Relaxed structures: R-3m RbNdS2(10-14) on Fm-3m PbTe(110)

3 cells of RbNdS2(10-14) on 4 of PbTe(110), with [20-2-1] along [1-10]; the film is strained by +3.4% and +1.8% in the plane and −0.9% along its normal. The learned potential PET-MAD placed the film on the substrate, for up to three pairs of terminations. DFT then relaxed up to 6 Å on each side of the interface, with the rest of the substrate held and the rest of the film rigid, and the same atoms of each slab alone.

The interface (18 Nd, 40 Pb, 18 Rb, 36 S and 40 Te atoms), relaxed in r2SCAN+rVV10:
152
Lattice="9.2034 0 0 0 13.0155 0 0 0 53.76" pbc="T T F"
Te 2.298 6.439 7.168
Te 6.9 6.439 7.168
Te 2.298 12.946 7.168
Te 6.9 12.946 7.168
Pb 2.299 3.416 7.344
Pb 6.901 3.416 7.344
Pb 2.299 9.924 7.344
Pb 6.901 9.924 7.344
Pb 0 6.506 9.275
Pb 4.601 6.506 9.275
Pb 0 13.014 9.275
Pb 4.601 13.014 9.275
Te 4.599 3.229 9.398
Te 9.201 3.229 9.398
Te 4.599 9.736 9.398
Te 9.201 9.736 9.398
Te 2.301 0 11.809
Te 6.902 0 11.809
Pb 2.301 3.254 11.809
Pb 6.902 3.254 11.809
Te 2.301 6.508 11.809
Te 6.902 6.508 11.809
Pb 2.301 9.762 11.809
Pb 6.902 9.762 11.809
Pb 0 0 14.11
Pb 4.602 0 14.11
Te 0 3.254 14.11
Te 4.602 3.254 14.11
Pb 0 6.508 14.11
Pb 4.602 6.508 14.11
Te 0 9.762 14.11
Te 4.602 9.762 14.11
Te 2.301 0 16.41
Te 6.902 0 16.41
Pb 2.301 3.254 16.41
Pb 6.902 3.254 16.41
Te 2.301 6.508 16.41
Te 6.902 6.508 16.41
Pb 2.301 9.762 16.41
Pb 6.902 9.762 16.41
Pb 0 0 18.711
Pb 4.602 0 18.711
Te 0 3.254 18.711
Te 4.602 3.254 18.711
Pb 0 6.508 18.711
Pb 4.602 6.508 18.711
Te 0 9.762 18.711
Te 4.602 9.762 18.711
Te 2.301 0 21.012
Te 6.902 0 21.012
Pb 2.301 3.254 21.012
Pb 6.902 3.254 21.012
Te 2.301 6.508 21.012
Te 6.902 6.508 21.012
Pb 2.301 9.762 21.012
Pb 6.902 9.762 21.012
Pb 0 0 23.313
Pb 4.602 0 23.313
Te 0 3.254 23.313
Te 4.602 3.254 23.313
Pb 0 6.508 23.313
Pb 4.602 6.508 23.313
Te 0 9.762 23.313
Te 4.602 9.762 23.313
Pb 2.24 9.755 25.629
Pb 6.839 9.787 25.619
Te 6.875 0.02 25.736
Te 2.234 6.53 25.716
Te 6.873 6.546 25.702
Te 2.209 -0.001 25.774
Pb 2.316 3.256 25.863
Pb 6.861 3.29 25.876
Te 4.584 9.727 27.689
Pb 9.094 6.575 27.768
Pb 9.06 12.87 27.792
Te 9.177 9.776 27.851
Te 0.114 3.338 28.039
Te 4.624 3.318 27.951
Pb 4.194 6.57 28.02
Pb 4.114 12.659 28.117
S 2.708 7.291 30.478
S 2.721 11.933 30.539
Nd 0.897 9.615 30.941
Rb 5.705 9.615 30.949
Rb 5.565 1.142 31.007
Rb 5.575 5.133 31.032
Nd 0.91 5.118 31.123
Nd 0.9 1.078 31.187
S 2.764 3.093 31.182
S 8.212 7.395 31.185
S 8.208 11.843 31.212
S 8.111 3.091 31.397
S 0.873 9.617 33.768
S 0.84 0.916 33.94
S 0.839 5.301 33.909
Rb 3.532 7.43 33.966
Nd 8.123 7.448 34.042
Rb 3.542 11.817 33.974
Nd 8.111 11.783 34.048
Nd 8.102 3.119 34.141
Rb 3.505 3.115 34.207
S 6.183 0.931 34.282
S 6.184 5.299 34.282
S 6.187 9.615 34.253
S 8.114 3.078 36.928
S 8.114 7.417 36.928
S 8.114 11.755 36.928
Rb 1.544 0.968 37.127
Nd 6.148 0.963 37.124
Rb 1.544 5.306 37.127
Nd 6.148 5.301 37.124
Rb 1.544 9.645 37.127
Nd 6.148 9.64 37.124
S 4.179 3.193 37.323
S 4.179 7.532 37.323
S 4.179 11.87 37.323
S 6.133 0.909 39.969
S 6.133 5.247 39.969
S 6.133 9.586 39.969
Nd 4.168 3.132 40.164
Rb 8.767 3.137 40.167
Nd 4.168 7.471 40.164
Rb 8.767 7.476 40.167
Nd 4.168 11.809 40.164
Rb 8.767 11.814 40.167
S 2.199 1.024 40.363
S 2.199 5.362 40.363
S 2.199 9.701 40.363
S 4.077 3.157 43.097
S 4.077 7.496 43.097
S 4.077 11.834 43.097
Nd 2.144 0.988 43.283
Rb 6.691 0.982 43.256
Nd 2.144 5.326 43.283
Rb 6.691 5.321 43.256
Nd 2.144 9.665 43.283
Rb 6.691 9.659 43.256
S 0.138 3.157 43.395
S 0.138 7.495 43.395
S 0.138 11.834 43.395
S 1.935 0.99 46.146
S 1.935 5.328 46.146
S 1.935 9.667 46.146
Nd 9.13 3.157 46.175
Nd 9.13 7.496 46.175
Nd 9.13 11.834 46.175
S 7.324 0.985 46.472
Rb 4.633 3.158 46.458
S 7.324 5.323 46.472
Rb 4.633 7.496 46.458
S 7.324 9.662 46.472
Rb 4.633 11.835 46.458

The strained slab of R-3m RbNdS2(10-14) alone (18 Nd, 18 Rb and 36 S atoms), relaxed in r2SCAN+rVV10:
72
Lattice="9.2034 0 0 0 13.0155 0 0 0 28.8" pbc="T T F"
Rb 5.459 0.941 6.617
Rb 5.459 5.279 6.617
Rb 5.459 9.617 6.618
S 2.7 3.109 6.661
S 2.7 7.448 6.661
S 2.7 11.786 6.661
Nd 0.922 0.94 7.006
S 8.152 3.108 6.987
Nd 0.922 5.278 7.006
S 8.151 7.446 6.987
Nd 0.922 9.617 7.006
S 8.151 11.785 6.987
S 0.731 0.938 9.715
S 0.731 5.277 9.715
S 0.731 9.615 9.715
Rb 3.437 3.112 9.839
Nd 7.963 3.107 9.814
Nd 7.963 7.445 9.814
Rb 3.437 7.452 9.838
Rb 3.437 11.789 9.839
Nd 7.963 11.784 9.814
S 6.065 0.939 10.005
S 6.065 5.278 10.005
S 6.065 9.616 10.005
S 7.962 3.073 12.684
S 7.962 7.412 12.684
S 7.962 11.75 12.684
Rb 1.392 0.963 12.882
Nd 5.997 0.958 12.88
Rb 1.392 5.302 12.882
Nd 5.997 5.297 12.88
Rb 1.392 9.64 12.882
Nd 5.997 9.635 12.88
S 4.028 3.188 13.079
S 4.028 7.527 13.079
S 4.028 11.865 13.079
S 5.982 0.904 15.725
S 5.982 5.243 15.725
S 5.982 9.581 15.725
Nd 4.016 3.128 15.92
Rb 8.615 3.132 15.923
Nd 4.016 7.466 15.92
Rb 8.615 7.471 15.923
Nd 4.016 11.805 15.92
Rb 8.615 11.809 15.923
S 2.047 1.019 16.119
S 2.047 5.358 16.119
S 2.047 9.696 16.119
S 3.926 3.153 18.853
S 3.926 7.491 18.853
S 3.926 11.83 18.853
Nd 1.993 0.983 19.039
Rb 6.539 0.978 19.012
Nd 1.993 5.321 19.039
Rb 6.539 5.316 19.012
Nd 1.993 9.66 19.039
Rb 6.539 9.655 19.012
S 9.19 3.152 19.151
S 9.19 7.491 19.151
S 9.19 11.829 19.151
S 1.783 0.985 21.902
Nd 8.979 3.153 21.931
S 1.783 5.324 21.902
Nd 8.979 7.491 21.931
S 1.783 9.662 21.902
Nd 8.979 11.83 21.931
S 7.173 0.98 22.228
Rb 4.481 3.153 22.214
S 7.173 5.319 22.228
Rb 4.481 7.492 22.214
S 7.173 9.657 22.228
Rb 4.481 11.83 22.214
